Relaxed structures from a DFT study of the etch step (*O)3SiF + Cl(g) → (*O)2SiClF + *O• (Cl• breaking the Si-O back bond, from the Si side) on α-cristobalite SiO2(101) with 4.9 F per nm²

They can include metastable forms, forms that only their symmetry keeps from distorting, and reference structures, such as a clean host or a free molecule. Many lattices were held, and may come from another functional. Learned potentials proposed many of the starting structures, and made any amorphous part.

A slab (1 Cl, 8 F, 8 H, 56 O and 32 Si atoms, net moment 1 μB), relaxed in r2SCAN+rVV10 with the first 40 atoms held:
105
Lattice="12.8567 0 0 -2.0524 12.6918 0 0 0 25" pbc="T T F"
H 7.08 2.814 6
H 3.353 5.987 6
H -0.375 9.16 6
H 8.755 12.333 6
H 1.73 0.184 6.474
H 10.859 3.357 6.474
H 7.132 6.53 6.474
H 3.405 9.703 6.474
O 5.86 1.102 7.332
O 2.133 4.275 7.332
O 11.262 7.448 7.332
O 7.535 10.621 7.332
Si 6.589 2.542 7.355
Si 2.862 5.715 7.355
Si -0.866 8.888 7.355
Si 8.264 12.061 7.355
Si 2.254 0.295 7.843
O 9.267 0.518 7.774
Si 11.383 3.467 7.843
O 5.539 3.691 7.774
Si 7.656 6.64 7.843
O 1.812 6.864 7.774
Si 3.929 9.813 7.843
O 10.941 10.037 7.774
O 0 2.816 7.898
O 9.129 5.989 7.898
O 5.402 9.162 7.898
O 1.675 12.335 7.898
Si 5.232 0.017 8.345
O 2.383 1.84 8.29
Si 1.505 3.19 8.345
O 11.512 5.013 8.29
Si 10.634 6.363 8.345
O 7.785 8.186 8.29
Si 6.907 9.536 8.345
O 4.058 11.358 8.29
O 7.806 2.577 8.414
O 4.078 5.75 8.414
O 0.351 8.923 8.414
O 9.481 12.096 8.414
Si 9.105 1.719 8.845
Si 5.377 4.892 8.846
Si 1.649 8.065 8.845
Si 10.779 11.238 8.846
O 10.408 2.675 8.868
O 6.681 5.847 8.867
O 2.954 9.02 8.867
O -0.773 12.192 8.867
O 5.26 0.647 9.833
O 1.536 3.824 9.831
O 10.662 6.993 9.833
O 6.938 10.165 9.833
O 8.912 1.118 10.332
O 5.172 4.297 10.331
O 1.443 7.47 10.329
O 10.571 10.644 10.33
Si 4.697 0.374 11.32
O 0.229 2.113 11.301
Si 0.973 3.548 11.318
O 9.348 5.299 11.322
Si 10.103 6.727 11.324
O 5.638 8.459 11.323
Si 6.382 9.893 11.323
O 1.906 11.629 11.315
O 3.653 1.533 11.728
O -0.072 4.707 11.726
O 9.065 7.893 11.729
O 5.334 11.055 11.722
Si 9.522 1.291 11.82
Si 5.777 4.452 11.823
Si 2.053 7.625 11.82
Si -1.672 10.802 11.82
O 10.986 0.625 11.917
O 7.247 3.789 11.893
O 3.524 6.964 11.884
O -0.205 10.133 11.883
O 9.656 2.847 12.217
O 5.925 6.007 12.237
O 2.2 9.18 12.234
O -1.518 12.357 12.227
Si 12.502 1.002 12.314
Si 8.753 4.174 12.31
Si 5.03 7.34 12.31
Si 1.301 10.511 12.305
O 5.911 0.414 12.385
O 2.183 3.584 12.385
O 11.317 6.76 12.386
O 7.592 9.942 12.388
O 8.515 0.515 12.823
Si 3.489 2.736 12.795
O 4.79 3.681 12.833
Si -0.234 5.909 12.793
O 1.069 6.853 12.832
Si 8.899 9.094 12.799
O 10.2 10.038 12.838
Si 5.159 12.252 12.79
F 12.587 1.581 13.772
F 8.793 4.73 13.78
F 5.061 7.904 13.778
F 1.336 11.077 13.773
F 3.285 2.143 14.231
F -0.438 5.318 14.23
F 8.691 8.5 14.234
F 4.967 11.665 14.229
Cl 9.577 1.002 15.229

A slab (1 Cl, 8 F, 8 H, 56 O and 32 Si atoms, net moment 1 μB), relaxed in r2SCAN+rVV10 with the first 40 atoms held:
105
Lattice="12.8567 0 0 -2.0524 12.6918 0 0 0 25" pbc="T T F"
H 7.08 2.814 6
H 3.353 5.987 6
H -0.375 9.16 6
H 8.755 12.333 6
H 1.73 0.184 6.474
H 10.859 3.357 6.474
H 7.132 6.53 6.474
H 3.405 9.703 6.474
O 5.86 1.102 7.332
O 2.133 4.275 7.332
O 11.262 7.448 7.332
O 7.535 10.621 7.332
Si 6.589 2.542 7.355
Si 2.862 5.715 7.355
Si -0.866 8.888 7.355
Si 8.264 12.061 7.355
Si 2.254 0.295 7.843
O 9.267 0.518 7.774
Si 11.383 3.467 7.843
O 5.539 3.691 7.774
Si 7.656 6.64 7.843
O 1.812 6.864 7.774
Si 3.929 9.813 7.843
O 10.941 10.037 7.774
O 0 2.816 7.898
O 9.129 5.989 7.898
O 5.402 9.162 7.898
O 1.675 12.335 7.898
Si 5.232 0.017 8.345
O 2.383 1.84 8.29
Si 1.505 3.19 8.345
O 11.512 5.013 8.29
Si 10.634 6.363 8.345
O 7.785 8.186 8.29
Si 6.907 9.536 8.345
O 4.058 11.358 8.29
O 7.806 2.577 8.414
O 4.078 5.75 8.414
O 0.351 8.923 8.414
O 9.481 12.096 8.414
Si 9.104 1.72 8.846
Si 5.377 4.892 8.846
Si 1.649 8.065 8.845
Si 10.779 11.238 8.845
O 10.409 2.672 8.868
O 6.681 5.847 8.867
O 2.954 9.02 8.867
O -0.773 12.192 8.868
O 5.262 0.645 9.835
O 1.534 3.814 9.836
O 10.67 7.003 9.829
O 6.949 10.161 9.833
O 8.9 1.134 10.338
O 5.17 4.302 10.332
O 1.441 7.472 10.33
O 10.567 10.644 10.329
Si 4.691 0.37 11.319
O 0.222 2.108 11.317
Si 0.972 3.541 11.324
O 9.365 5.272 11.269
Si 10.1 6.711 11.31
O 5.612 8.465 11.307
Si 6.377 9.888 11.315
O 1.887 11.631 11.304
O 3.656 1.536 11.727
O -0.071 4.703 11.727
O 9.05 7.865 11.724
O 5.345 11.068 11.696
Si 9.502 1.298 11.83
Si 5.775 4.462 11.825
Si 2.041 7.629 11.823
Si -1.687 10.794 11.823
O 10.964 0.627 11.918
O 7.248 3.809 11.89
O 3.51 6.966 11.898
O -0.217 10.133 11.893
O 5.917 6.018 12.237
O 2.189 9.185 12.235
O -1.544 12.348 12.242
Si 12.481 0.997 12.319
O 9.642 2.847 12.256
Si 8.755 4.191 12.302
Si 5.019 7.349 12.307
Si 1.291 10.517 12.304
O 5.897 0.392 12.391
O 2.18 3.577 12.393
O 11.303 6.744 12.386
O 7.576 9.913 12.393
O 8.506 0.512 12.838
Si 3.494 2.736 12.798
O 4.788 3.69 12.833
Si -0.241 5.904 12.794
O 1.052 6.859 12.832
Si 8.887 9.065 12.794
O 10.183 10.017 12.829
Si 5.153 12.24 12.787
F 8.822 4.838 13.734
F 12.533 1.567 13.784
F 5.063 7.925 13.771
F 1.334 11.092 13.768
F 3.294 2.141 14.234
F -0.439 5.31 14.231
F 8.688 8.473 14.231
F 4.97 11.604 14.205
Cl 7.781 2.022 14.936

A slab (1 Cl, 8 F, 8 H, 56 O and 32 Si atoms, net moment 1 μB), relaxed in r2SCAN+rVV10 with the first 40 atoms held:
105
Lattice="12.8567 0 0 -2.0524 12.6918 0 0 0 25" pbc="T T F"
H 7.08 2.814 6
H 3.353 5.987 6
H -0.375 9.16 6
H 8.755 12.333 6
H 1.73 0.184 6.474
H 10.859 3.357 6.474
H 7.132 6.53 6.474
H 3.405 9.703 6.474
O 5.86 1.102 7.332
O 2.133 4.275 7.332
O 11.262 7.448 7.332
O 7.535 10.621 7.332
Si 6.589 2.542 7.355
Si 2.862 5.715 7.355
Si -0.866 8.888 7.355
Si 8.264 12.061 7.355
Si 2.254 0.295 7.843
O 9.267 0.518 7.774
Si 11.383 3.467 7.843
O 5.539 3.691 7.774
Si 7.656 6.64 7.843
O 1.812 6.864 7.774
Si 3.929 9.813 7.843
O 10.941 10.037 7.774
O 0 2.816 7.898
O 9.129 5.989 7.898
O 5.402 9.162 7.898
O 1.675 12.335 7.898
Si 5.232 0.017 8.345
O 2.383 1.84 8.29
Si 1.505 3.19 8.345
O 11.512 5.013 8.29
Si 10.634 6.363 8.345
O 7.785 8.186 8.29
Si 6.907 9.536 8.345
O 4.058 11.358 8.29
O 7.806 2.577 8.414
O 4.078 5.75 8.414
O 0.351 8.923 8.414
O 9.481 12.096 8.414
Si 9.103 1.719 8.845
Si 5.377 4.893 8.843
Si 1.65 8.065 8.846
Si 10.78 11.239 8.845
O 10.408 2.674 8.868
O 6.681 5.848 8.868
O 2.956 9.017 8.867
O -0.772 12.194 8.867
O 5.276 0.636 9.84
O 1.522 3.813 9.837
O 10.643 6.979 9.841
O 6.976 10.147 9.839
O 8.888 1.119 10.324
O 5.161 4.304 10.327
O 1.439 7.479 10.333
O 10.584 10.646 10.331
Si 4.696 0.432 11.33
O 0.14 2.137 11.301
Si 0.917 3.556 11.311
O 9.315 5.283 11.334
Si 10.061 6.72 11.325
O 5.582 8.459 11.328
Si 6.36 9.877 11.303
O 1.944 11.672 11.403
O 3.588 1.58 11.626
O 5.146 10.947 11.612
O -0.111 4.742 11.686
O 9.023 7.897 11.711
Si 9.453 1.258 11.829
Si 5.735 4.461 11.829
Si 2.018 7.642 11.834
Si -1.682 10.825 11.827
O 10.924 0.605 11.929
O 7.201 3.794 11.922
O 3.481 6.964 11.933
O -0.202 10.192 11.923
O 5.891 6.016 12.246
O 2.18 9.194 12.247
O -1.563 12.385 12.232
Si 12.433 1.014 12.311
O 9.58 2.813 12.262
Si 8.713 4.167 12.332
Si 4.989 7.341 12.339
O 5.848 0.633 12.432
O 2.101 3.577 12.407
O 11.263 6.765 12.402
O 7.548 9.951 12.384
Si 1.311 10.543 12.357
Si 3.431 2.734 12.749
O 8.463 0.423 12.789
O 4.712 3.706 12.813
Si -0.276 5.919 12.781
O 1.013 6.88 12.833
Si 8.868 9.105 12.777
O 10.171 10.046 12.819
Si 7.018 0.429 13.508
F 12.491 1.591 13.773
F 8.772 4.745 13.793
F 5.051 7.915 13.799
F 1.338 11.066 13.839
F 3.267 2.073 14.163
F -0.465 5.291 14.204
F 8.664 8.508 14.213
F 4.777 11.779 14.298
Cl 6.951 1.936 14.849

A slab (1 Cl, 8 F, 8 H, 56 O and 32 Si atoms, net moment 1 μB), relaxed in r2SCAN+rVV10 with the first 40 atoms held:
105
Lattice="12.8567 0 0 -2.0524 12.6918 0 0 0 25" pbc="T T F"
H 7.08 2.814 6
H 3.353 5.987 6
H -0.375 9.16 6
H 8.755 12.333 6
H 1.73 0.184 6.474
H 10.859 3.357 6.474
H 7.132 6.53 6.474
H 3.405 9.703 6.474
O 5.86 1.102 7.332
O 2.133 4.275 7.332
O 11.262 7.448 7.332
O 7.535 10.621 7.332
Si 6.589 2.542 7.355
Si 2.862 5.715 7.355
Si -0.866 8.888 7.355
Si 8.264 12.061 7.355
Si 2.254 0.295 7.843
O 9.267 0.518 7.774
Si 11.383 3.467 7.843
O 5.539 3.691 7.774
Si 7.656 6.64 7.843
O 1.812 6.864 7.774
Si 3.929 9.813 7.843
O 10.941 10.037 7.774
O 0 2.816 7.898
O 9.129 5.989 7.898
O 5.402 9.162 7.898
O 1.675 12.335 7.898
Si 5.232 0.017 8.345
O 2.383 1.84 8.29
Si 1.505 3.19 8.345
O 11.512 5.013 8.29
Si 10.634 6.363 8.345
O 7.785 8.186 8.29
Si 6.907 9.536 8.345
O 4.058 11.358 8.29
O 7.806 2.577 8.414
O 4.078 5.75 8.414
O 0.351 8.923 8.414
O 9.481 12.096 8.414
Si 9.104 1.719 8.846
Si 5.376 4.892 8.846
Si 1.649 8.065 8.846
Si 10.779 11.238 8.846
O 10.409 2.673 8.867
O 6.681 5.845 8.868
O 2.954 9.019 8.868
O -0.774 12.193 8.868
O 5.263 0.648 9.832
O 1.537 3.821 9.832
O 10.674 7.001 9.83
O 6.936 10.163 9.835
O 8.902 1.126 10.332
O 5.165 4.3 10.335
O 1.444 7.468 10.33
O 10.575 10.641 10.33
Si 4.723 0.346 11.322
O 0.292 2.082 11.328
Si 1.007 3.531 11.327
O 9.42 5.242 11.282
Si 10.13 6.693 11.318
O 5.665 8.422 11.307
Si 6.393 9.866 11.326
O 1.934 11.6 11.304
O 9.066 7.827 11.748
Si 9.525 1.259 11.819
O 3.668 1.49 11.751
O 7.284 3.799 11.84
Si 5.807 4.439 11.813
O -0.05 4.668 11.757
Si 2.064 7.609 11.818
Si -1.663 10.775 11.819
O 5.339 11.006 11.758
O 11.005 0.615 11.858
O 3.536 6.949 11.867
O -0.189 10.118 11.869
O 2.21 9.159 12.248
Si 12.508 0.975 12.307
O 9.661 2.807 12.263
Si 8.788 4.155 12.292
O 5.925 5.982 12.266
Si 5.039 7.324 12.305
Si 1.316 10.494 12.3
O -1.519 12.323 12.256
O 5.945 0.386 12.372
O 2.244 3.59 12.365
O 11.345 6.739 12.378
O 7.614 9.901 12.379
O 8.563 0.454 12.824
Si 3.519 2.708 12.797
O 4.853 3.62 12.834
Si -0.213 5.888 12.805
O 1.092 6.826 12.833
Si 8.913 9.046 12.798
O 10.22 9.982 12.825
Si 5.191 12.229 12.806
F 8.828 4.774 13.737
F 12.522 1.545 13.774
F 5.057 7.909 13.765
F 1.34 11.075 13.762
F 3.288 2.15 14.242
F -0.424 5.316 14.249
F 8.704 8.474 14.242
F 4.978 11.66 14.25
Cl 6.521 2.614 14.876

A slab (1 Cl, 8 F, 8 H, 56 O and 32 Si atoms, net moment 1 μB), relaxed in r2SCAN+rVV10 with the first 40 atoms held:
105
Lattice="12.8567 0 0 -2.0524 12.6918 0 0 0 25" pbc="T T F"
H 7.08 2.814 6
H 3.353 5.987 6
H -0.375 9.16 6
H 8.755 12.333 6
H 1.73 0.184 6.474
H 10.859 3.357 6.474
H 7.132 6.53 6.474
H 3.405 9.703 6.474
O 5.86 1.102 7.332
O 2.133 4.275 7.332
O 11.262 7.448 7.332
O 7.535 10.621 7.332
Si 6.589 2.542 7.355
Si 2.862 5.715 7.355
Si -0.866 8.888 7.355
Si 8.264 12.061 7.355
Si 2.254 0.295 7.843
O 9.267 0.518 7.774
Si 11.383 3.467 7.843
O 5.539 3.691 7.774
Si 7.656 6.64 7.843
O 1.812 6.864 7.774
Si 3.929 9.813 7.843
O 10.941 10.037 7.774
O 0 2.816 7.898
O 9.129 5.989 7.898
O 5.402 9.162 7.898
O 1.675 12.335 7.898
Si 5.232 0.017 8.345
O 2.383 1.84 8.29
Si 1.505 3.19 8.345
O 11.512 5.013 8.29
Si 10.634 6.363 8.345
O 7.785 8.186 8.29
Si 6.907 9.536 8.345
O 4.058 11.358 8.29
O 7.806 2.577 8.414
O 4.078 5.75 8.414
O 0.351 8.923 8.414
O 9.481 12.096 8.414
Si 9.104 1.719 8.846
Si 5.377 4.892 8.846
Si 1.649 8.065 8.845
Si 10.779 11.238 8.845
O 10.409 2.674 8.867
O 6.681 5.847 8.867
O 2.954 9.02 8.867
O -0.773 12.193 8.867
O 5.26 0.646 9.834
O 1.537 3.821 9.833
O 10.662 6.992 9.834
O 6.943 10.163 9.834
O 8.903 1.128 10.334
O 5.171 4.299 10.331
O 1.443 7.471 10.33
O 10.574 10.644 10.33
Si 4.688 0.376 11.317
O 0.212 2.119 11.302
Si 0.966 3.549 11.318
O 9.345 5.29 11.313
Si 10.095 6.722 11.321
O 5.616 8.461 11.306
Si 6.37 9.891 11.316
O 1.884 11.637 11.309
O 3.651 1.542 11.72
O -0.074 4.716 11.717
O 9.055 7.887 11.724
O 5.326 11.059 11.703
Si 9.5 1.287 11.83
Si 5.77 4.459 11.825
Si 2.043 7.632 11.823
Si -1.684 10.806 11.825
O 10.968 0.625 11.915
O 7.238 3.794 11.904
O 3.512 6.966 11.903
O -0.218 10.138 11.909
O 9.641 2.842 12.244
O 5.917 6.015 12.236
O 2.192 9.188 12.231
O -1.534 12.363 12.229
Si 12.482 1.005 12.308
Si 8.747 4.177 12.313
Si 5.022 7.348 12.308
Si 1.294 10.52 12.309
O 5.896 0.406 12.388
O 2.169 3.579 12.394
O 11.302 6.755 12.391
O 7.569 9.925 12.395
O 8.505 0.512 12.832
Si 3.483 2.739 12.794
O 4.777 3.693 12.833
Si -0.242 5.911 12.792
O 1.052 6.866 12.834
Si 8.885 9.086 12.795
O 10.177 10.043 12.833
Si 5.158 12.255 12.774
F 12.55 1.583 13.769
F 8.792 4.754 13.776
F 5.07 7.925 13.77
F 1.348 11.091 13.774
F 3.288 2.138 14.229
F -0.439 5.309 14.226
F 8.689 8.488 14.231
F 4.951 11.629 14.204
Cl 8.033 0.082 16.502

A slab (1 Cl, 8 F, 8 H, 56 O and 32 Si atoms, net moment 1 μB), relaxed in r2SCAN+rVV10 with the first 40 atoms held:
105
Lattice="12.8567 0 0 -2.0524 12.6918 0 0 0 25" pbc="T T F"
H 7.08 2.814 6
H 3.353 5.987 6
H -0.375 9.16 6
H 8.755 12.333 6
H 1.73 0.184 6.474
H 10.859 3.357 6.474
H 7.132 6.53 6.474
H 3.405 9.703 6.474
O 5.86 1.102 7.332
O 2.133 4.275 7.332
O 11.262 7.448 7.332
O 7.535 10.621 7.332
Si 6.589 2.542 7.355
Si 2.862 5.715 7.355
Si -0.866 8.888 7.355
Si 8.264 12.061 7.355
Si 2.254 0.294 7.843
O 9.266 0.518 7.774
Si 11.383 3.467 7.843
O 5.539 3.691 7.774
Si 7.656 6.64 7.843
O 1.812 6.864 7.774
Si 3.929 9.813 7.843
O 10.942 10.037 7.774
O 0 2.816 7.898
O 9.129 5.989 7.898
O 5.402 9.162 7.898
O 1.675 12.335 7.898
Si 5.232 0.017 8.345
O 2.383 1.84 8.29
Si 1.505 3.19 8.345
O 11.512 5.013 8.29
Si 10.634 6.363 8.345
O 7.785 8.186 8.29
Si 6.907 9.536 8.345
O 4.058 11.358 8.29
O 7.806 2.577 8.414
O 4.078 5.75 8.414
O 0.351 8.923 8.414
O 9.48 12.096 8.414
Si 5.377 4.892 8.847
Si 1.65 8.066 8.846
Si 10.781 11.239 8.846
Si 9.101 1.717 8.851
O 10.407 2.672 8.866
O 6.679 5.851 8.868
O 2.957 9.017 8.866
O -0.772 12.194 8.867
O 5.266 0.648 9.832
O 1.526 3.826 9.831
O 10.646 7.001 9.832
O 6.975 10.139 9.843
O 8.888 1.121 10.334
O 5.177 4.302 10.334
O 1.446 7.481 10.335
O 10.588 10.652 10.335
Si 4.692 0.447 11.324
O 0.134 2.174 11.303
Si 0.921 3.586 11.306
O 9.247 5.383 11.334
Si 10.053 6.785 11.317
Si 6.364 9.893 11.315
O 5.629 8.463 11.411
O 5.256 11.111 11.384
O 1.948 11.685 11.41
O 3.578 1.586 11.624
O -0.102 4.779 11.674
O 9.046 7.992 11.69
Si 9.472 1.334 11.827
Si 5.745 4.45 11.841
Si 2.028 7.654 11.835
Si -1.68 10.859 11.83
O 10.924 0.639 11.943
O 7.214 3.788 11.95
O 3.492 6.981 11.934
O -0.205 10.213 11.938
O 9.66 2.912 12.145
O 2.183 9.208 12.241
O -1.551 12.423 12.205
Si 12.438 1.045 12.31
Si 8.728 4.212 12.31
O 5.89 6.001 12.27
O 5.861 0.665 12.404
O 2.11 3.604 12.398
O 11.257 6.796 12.391
Si 5 7.333 12.373
O 7.534 10.008 12.415
Si 1.313 10.555 12.361
Si 3.425 2.74 12.748
O 4.723 3.688 12.821
Si -0.281 5.951 12.772
O 1.012 6.906 12.836
Si 8.866 9.168 12.788
O 10.162 10.119 12.841
O 8.483 0.654 12.889
Si 7.018 0.366 13.471
F 12.512 1.61 13.777
F 8.81 4.73 13.793
F 5.03 7.869 13.85
F 1.353 11.072 13.846
F 4.887 11.545 13.922
F 3.237 2.081 14.16
F -0.481 5.318 14.192
F 8.673 8.537 14.21
Cl 6.719 1.524 15.088

A slab (1 Cl, 8 F, 8 H, 56 O and 32 Si atoms, net moment 1 μB), relaxed in r2SCAN+rVV10 with the first 40 atoms held:
105
Lattice="12.8567 0 0 -2.0524 12.6918 0 0 0 25" pbc="T T F"
H 7.08 2.814 6
H 3.353 5.987 6
H -0.375 9.16 6
H 8.755 12.333 6
H 1.73 0.184 6.474
H 10.859 3.357 6.474
H 7.132 6.53 6.474
H 3.405 9.703 6.474
O 5.86 1.102 7.332
O 2.133 4.275 7.332
O 11.262 7.448 7.332
O 7.535 10.621 7.332
Si 6.589 2.542 7.355
Si 2.862 5.715 7.355
Si -0.866 8.888 7.355
Si 8.264 12.061 7.355
Si 2.254 0.295 7.843
O 9.267 0.518 7.774
Si 11.383 3.467 7.843
O 5.539 3.691 7.774
Si 7.656 6.64 7.843
O 1.812 6.864 7.774
Si 3.929 9.813 7.843
O 10.941 10.037 7.774
O 0 2.816 7.898
O 9.129 5.989 7.898
O 5.402 9.162 7.898
O 1.675 12.335 7.898
Si 5.232 0.017 8.345
O 2.383 1.84 8.29
Si 1.505 3.19 8.345
O 11.512 5.013 8.29
Si 10.634 6.363 8.345
O 7.785 8.186 8.29
Si 6.907 9.536 8.345
O 4.058 11.358 8.29
O 7.806 2.577 8.414
O 4.078 5.75 8.414
O 0.351 8.923 8.414
O 9.481 12.096 8.414
Si 9.102 1.719 8.839
Si 5.377 4.891 8.843
Si 1.649 8.062 8.848
Si 10.772 11.237 8.843
O 10.397 2.686 8.859
O 6.681 5.849 8.867
O 2.951 9.023 8.868
O -0.777 12.192 8.873
O 5.269 0.627 9.844
O 1.553 3.852 9.818
O 10.675 6.968 9.844
O 6.962 10.192 9.83
O 8.948 1.121 10.334
O 5.199 4.283 10.328
O 1.462 7.451 10.331
O 10.512 10.627 10.311
O 11.488 1.096 11.174
Si 4.73 0.359 11.341
O 9.757 5.022 11.348
O 5.632 8.494 11.254
Si 6.482 9.869 11.338
O 1.871 11.651 11.342
Si 1.31 3.58 11.387
Si 10.274 6.554 11.352
Si 9.927 1.21 11.618
O 0.98 2.014 11.58
O 7.446 3.849 11.651
Si 5.963 4.464 11.746
O -0.193 10.056 11.711
O 3.8 1.589 11.793
O 3.605 6.967 11.822
Si 2.127 7.609 11.801
Si -1.681 10.681 11.781
O 0.124 4.538 11.917
O 9.129 7.556 11.883
O 5.547 11.068 11.877
O 6.047 6.028 12.133
Si -0.101 1.005 12.188
Si 5.112 7.332 12.236
O 2.218 9.174 12.205
O 2.634 3.887 12.256
Si 8.912 4.018 12.286
O 11.542 6.698 12.333
Si 1.263 10.469 12.253
O -1.564 12.212 12.286
O 5.941 0.293 12.403
O 9.632 2.586 12.398
O 7.697 9.678 12.363
O 7.919 12.556 12.541
Si 3.752 2.853 12.795
Si 8.986 8.856 12.835
O 10.291 9.795 12.784
O 5.156 3.63 12.867
Si -0.062 5.842 12.86
O 1.235 6.789 12.86
Si 4.935 11.961 13.06
F 12.343 1.494 13.624
F 8.817 4.631 13.731
F 5.173 7.851 13.722
F 1.129 10.986 13.734
F 8.053 0.207 13.754
F 3.383 2.355 14.236
F -0.33 5.37 14.329
F 8.789 8.393 14.318
Cl 4.145 10.826 14.51
